Relaxed surfaces of Cs3GeSe3 (C2/c)

Miller indices refer to the conventional cell with roughly a = 16.3 Å, b = 13.5 Å, c = 9.6 Å, beta = 96.7°. A slab's termination, or an adsorbate's site, needn't be the most stable one. Unless it was free, the lattice is the bulk crystal's, which may come from another functional.

A (100) slab (24 Cs, 8 Ge and 24 Se atoms), relaxed in r2SCAN+rVV10:
56
Lattice="9.5506 0 0 0 13.3858 0 0 0 32.5096" pbc="T T F"
Cs 9.123 3.137 7.899
Cs 3.662 7.887 8.287
Se 2.126 4.814 9.553
Se 6.777 8.562 9.579
Cs 9.359 11.178 9.835
Cs 4.677 2.161 9.872
Se 1.218 1.127 10.189
Se 5.924 12.288 10.24
Ge 5.679 10.085 11.038
Ge 1.025 3.314 11.108
Se 8.24 3.832 11.162
Se 3.349 9.537 11.222
Cs 9.517 7.194 11.475
Cs 4.823 6.139 11.663
Cs 7.851 0.543 12.729
Cs 3.086 12.808 12.705
Se 9.113 10.325 13.248
Se 4.415 3.014 13.298
Ge 2.074 3.46 13.401
Ge 6.75 9.926 13.352
Se 1.602 5.642 14.207
Se 6.311 7.768 14.296
Cs 7.801 4.187 14.736
Cs 2.989 9.203 14.749
Se 1.079 1.861 14.804
Se 5.82 11.536 14.818
Cs 9.136 8.06 16.218
Cs 9.128 12.385 16.227
Cs 4.372 1.001 16.282
Cs 4.364 5.326 16.291
Se 7.68 1.85 17.691
Se 2.87 11.525 17.706
Cs 0.96 4.183 17.761
Cs 5.699 9.199 17.774
Se 7.189 5.618 18.213
Se 2.348 7.743 18.303
Ge 1.876 9.925 19.109
Ge 6.75 3.46 19.158
Se 9.085 10.372 19.212
Se 4.387 3.061 19.262
Cs 0.864 0.578 19.805
Cs 5.649 12.843 19.78
Cs 8.677 7.247 20.847
Cs 3.983 6.192 21.035
Se 0.6 3.848 21.288
Se 5.26 9.554 21.348
Ge 2.924 10.072 21.402
Ge 7.821 3.301 21.472
Se 7.576 1.098 22.269
Se 2.731 12.259 22.321
Cs 8.823 11.225 22.638
Cs 4.141 2.208 22.674
Se 6.723 4.824 22.93
Se 1.824 8.572 22.957
Cs 0.288 5.499 24.223
Cs 4.377 10.249 24.611

A (100) slab with CO added as an adsorbate (1 C, 24 Cs, 8 Ge, 1 O and 24 Se atoms), relaxed in r2SCAN+rVV10 with the first 30 atoms held:
58
Lattice="9.5506 0 0 0 13.3858 0 0 0 32.5096" pbc="T T F"
Cs 9.123 3.137 6.649
Cs 3.662 7.887 7.037
Se 2.126 4.814 8.303
Se 6.777 8.562 8.329
Cs 4.677 2.161 8.622
Cs 9.359 11.178 8.585
Se 1.218 1.127 8.939
Se 5.924 12.288 8.99
Ge 5.679 10.085 9.788
Ge 1.025 3.314 9.858
Se 8.24 3.832 9.912
Se 3.349 9.537 9.972
Cs 9.517 7.194 10.225
Cs 4.823 6.139 10.413
Cs 7.851 0.543 11.479
Cs 3.086 12.808 11.455
Se 4.415 3.014 12.048
Se 9.113 10.325 11.998
Ge 6.75 9.926 12.102
Ge 2.074 3.46 12.151
Se 1.602 5.642 12.957
Se 6.311 7.768 13.046
Cs 7.801 4.187 13.486
Cs 2.989 9.203 13.499
Se 1.079 1.861 13.554
Se 5.82 11.536 13.568
Cs 4.372 1.001 15.032
Cs 4.364 5.326 15.041
Cs 9.136 8.06 14.968
Cs 9.128 12.385 14.977
Se 7.674 1.858 16.429
Se 2.873 11.518 16.449
Cs 0.955 4.195 16.487
Cs 5.701 9.197 16.529
Se 7.183 5.629 16.975
Se 2.347 7.742 17.059
Ge 6.74 3.464 17.895
Ge 1.877 9.926 17.864
Se 4.38 3.061 18.015
Se 9.09 10.379 17.982
Cs 0.876 0.565 18.521
Cs 5.655 12.839 18.524
Cs 8.696 7.252 19.626
Cs 4.018 6.203 19.784
Se 0.604 3.839 19.98
Se 5.27 9.569 20.099
Ge 7.829 3.312 20.194
Ge 2.933 10.071 20.154
Se 7.594 1.1 20.994
Se 2.746 12.272 21.058
Cs 4.127 2.215 21.439
Cs 8.862 11.247 21.458
Se 6.754 4.809 21.69
Se 1.847 8.571 21.715
Cs 0.358 5.338 22.989
C 0.372 0.771 23.074
O 0.881 1.778 23.228
Cs 4.384 10.271 23.366

A (100) slab (24 Cs, 8 Ge and 24 Se atoms), relaxed in r2SCAN+rVV10 with the first 24 atoms held:
56
Lattice="9.5506 0 0 0 13.3858 0 0 0 31.3605" pbc="T T F"
Se 1.869 4.83 13.044
Se 6.645 8.556 13.044
Cs 4.753 2.549 13.182
Cs 9.528 10.837 13.182
Se 1.425 1.058 13.673
Se 6.201 12.328 13.673
Ge 0.947 3.238 14.526
Ge 5.722 10.147 14.526
Se 8.137 3.581 14.631
Se 3.361 9.805 14.631
Cs 4.486 6.283 15.106
Cs 9.261 7.103 15.106
Cs 8.027 0.41 16.255
Cs 3.252 12.976 16.255
Se 4.376 3.112 16.73
Se 9.151 10.274 16.73
Ge 2.016 3.455 16.834
Ge 6.791 9.931 16.834
Se 1.537 5.635 17.688
Se 6.312 7.75 17.688
Cs 7.76 4.144 18.179
Cs 2.984 9.242 18.179
Se 1.093 1.863 18.316
Se 5.868 11.522 18.316
Cs 1.835 6.227 8.19
Cs 6.61 7.159 8.19
Se 8.294 3.816 8.8
Se 3.519 9.57 8.8
Ge 5.959 3.257 8.854
Ge 1.184 10.128 8.854
Se 5.367 1.125 9.713
Se 0.592 12.261 9.713
Cs 2.034 2.367 10.02
Cs 6.809 11.019 10.02
Se 4.73 4.915 10.12
Se 9.505 8.471 10.12
Cs 8.217 1.348 11.609
Cs 3.441 12.038 11.609
Cs 8.036 5.653 11.74
Cs 3.26 7.733 11.74
Cs 4.477 1.04 19.62
Cs 9.252 12.346 19.62
Cs 4.296 5.345 19.751
Cs 9.071 8.04 19.751
Se 7.783 1.778 21.241
Se 3.008 11.608 21.241
Cs 0.928 4.326 21.34
Cs 5.704 9.06 21.34
Se 7.146 5.568 21.647
Se 2.37 7.818 21.647
Ge 6.554 3.436 22.507
Ge 1.778 9.95 22.507
Se 4.219 2.877 22.56
Se 8.994 10.509 22.56
Cs 1.128 0.466 23.171
Cs 5.903 12.92 23.171

A (111) slab (24 Cs, 8 Ge and 24 Se atoms), relaxed in r2SCAN+rVV10 with the first 24 atoms held:
56
Lattice="10.5267 0 0 -2.9118 14.5742 0 0 0 31.0187" pbc="T T F"
Ge 4.398 0.902 12.408
Se -0.575 14.486 13.003
Cs 0.326 10.967 13.078
Cs 3.191 4.831 13.166
Cs 7.171 12.276 13.302
Se -0.529 4.691 13.541
Se 3.576 12.252 13.776
Se 5.176 2.185 14.268
Se 8.031 8.938 14.492
Cs 4.348 8.684 14.91
Cs 8.258 0.725 14.992
Cs 6.956 5.515 15.307
Cs 1.555 2.332 15.711
Cs 0.253 7.122 16.026
Cs 1.252 13.738 16.108
Se -2.432 13.483 16.526
Se 3.335 5.663 16.75
Se 2.023 10.169 17.242
Se 9.04 3.157 17.478
Cs -1.572 10.145 17.717
Cs 5.319 3.017 17.853
Cs 5.273 11.455 17.941
Se 6.174 7.935 18.015
Ge 4.113 6.946 18.611
Cs 6.186 0.497 8.349
Cs 0.642 8.804 9.163
Se -0.538 5.62 9.792
Cs -1.246 13.229 9.832
Se 2.142 12.343 10.119
Se 4.02 2.193 10.462
Se 8.218 9.888 10.739
Cs 0.485 2.455 11.001
Cs 4.616 9.894 10.951
Se 5.252 14.569 11.146
Cs 7.193 3.717 11.329
Ge 3.16 13.634 11.889
Ge -0.475 6.496 11.97
Se 5.999 6.895 12.065
Ge 8.059 8.043 12.295
Se 1.491 7.786 12.403
Se 7.019 0.061 18.616
Ge -2.46 14.378 18.723
Se 2.511 0.953 18.954
Ge 8.985 1.352 19.049
Ge 2.439 8.787 19.129
Cs 1.318 4.131 19.69
Se 0.347 7.852 19.873
Cs 8.025 5.392 20.018
Cs 0.983 12.527 20.067
Se 7.908 12.534 20.28
Se 4.491 5.654 20.557
Se 3.457 10.079 20.9
Se 9.049 2.228 21.226
Cs 6.845 9.193 21.187
Cs 4.957 13.618 21.855
Cs 2.324 7.351 22.67

A (11-1) slab (24 Cs, 8 Ge and 24 Se atoms), relaxed in r2SCAN+rVV10 with the first 22 atoms held:
56
Lattice="10.5267 0 0 1.1201 13.4874 0 0 0 30.8212" pbc="T T F"
Ge 7.62 2.25 12.54
Ge 3.054 8.875 12.657
Cs 5.02 13.083 12.942
Se 8.703 13.478 13.23
Cs 10.738 5.463 13.808
Se 3.832 6.914 13.781
Cs 9.627 10.164 14.165
Se 2.695 10.636 14.229
Cs 3.976 3.272 14.312
Se 7.696 3.635 14.483
Cs 10.405 1.232 15.369
Cs 5.945 9.833 15.452
Se 8.654 7.43 16.338
Cs 1.848 7.792 16.509
Se 3.128 0.429 16.593
Cs 6.723 0.9 16.656
Se 1.991 4.151 17.041
Cs 5.612 5.602 17.013
Se 8.767 11.074 17.591
Cs 1.924 11.469 17.879
Ge 2.769 2.19 18.164
Ge 8.73 8.815 18.282
Cs 7.016 4.179 8.408
Cs 2.306 1.257 9.015
Se 9.313 1.374 9.068
Se 5.258 7.643 9.429
Cs 8.787 8.331 9.482
Se 4.179 11.451 9.737
Cs 7.548 12.828 9.903
Se 9.663 4.986 10.412
Cs 2.736 5.438 10.624
Ge 4.824 9.472 10.877
Ge 9.579 2.695 11.013
Se 5.628 2.674 11.234
Cs 1.051 12.116 11.305
Se 0.977 8.395 11.636
Se 6.87 9.997 12.008
Se 1.112 2.202 12.136
Cs 6.962 6.387 12.427
Cs 9.388 4.678 18.394
Se 4.711 8.863 18.686
Se 9.48 1.068 18.813
Se 4.846 2.67 19.185
Cs 5.892 12.436 19.516
Se 10.722 8.391 19.587
Ge 6.771 8.37 19.808
Ge 0.999 1.593 19.944
Cs 3.088 5.626 20.197
Se 6.687 6.079 20.409
Cs 9.922 11.725 20.918
Se 2.765 13.101 21.085
Cs 7.563 2.734 21.339
Se 0.565 3.421 21.392
Se 7.037 9.69 21.753
Cs 3.517 9.808 21.806
Cs 9.334 6.885 22.413

A (010) slab (24 Cs, 8 Ge and 24 Se atoms), relaxed in r2SCAN+rVV10:
56
Lattice="9.5506 0 0 1.9747 16.1296 0 0 0 28.9453" pbc="T T F"
Cs 2.853 4.568 8.098
Cs 3.897 11.562 8.098
Se 5.212 2.043 8.797
Se 11.089 14.087 8.797
Cs 8.15 8.065 8.883
Cs 2.388 0 9.39
Se 4.898 6.772 9.684
Se 1.853 9.357 9.684
Cs 8.406 1.583 10.322
Cs 7.894 14.546 10.322
Se 8.192 5.116 10.91
Se 8.108 11.014 10.91
Ge 4.743 2.908 10.958
Ge 2.007 13.221 10.958
Ge 5.832 5.223 11.2
Ge 10.469 10.907 11.2
Se 2.354 3.048 11.253
Se 4.396 13.081 11.253
Cs 1.998 6.547 11.976
Cs 4.753 9.582 11.976
Se 5.584 1.402 12.589
Se 10.716 14.728 12.589
Cs 8.15 8.065 13.192
Se 5.335 6.009 13.414
Se 1.415 10.12 13.414
Cs 2.388 0 13.476
Cs 8.154 3.514 14.102
Cs 8.146 12.616 14.102
Cs 3.379 3.514 14.843
Cs 3.371 12.616 14.843
Cs 7.163 0 15.469
Se 10.11 6.009 15.531
Se 6.191 10.12 15.531
Cs 3.375 8.065 15.753
Se 0.809 1.402 16.356
Se 5.941 14.728 16.356
Cs 6.773 6.547 16.969
Cs 9.528 9.582 16.969
Se 7.129 3.048 17.692
Ge 1.056 5.223 17.745
Ge 5.694 10.907 17.745
Se 9.171 13.081 17.692
Ge 9.518 2.908 17.987
Se 3.417 5.116 18.035
Se 3.333 11.014 18.035
Ge 6.782 13.221 17.987
Cs 3.631 1.583 18.623
Cs 3.119 14.546 18.623
Se 9.673 6.772 19.261
Se 6.628 9.357 19.261
Cs 7.163 0 19.555
Se 0.437 2.043 20.148
Cs 3.375 8.065 20.062
Se 6.313 14.087 20.148
Cs 7.628 4.568 20.848
Cs 8.673 11.562 20.848
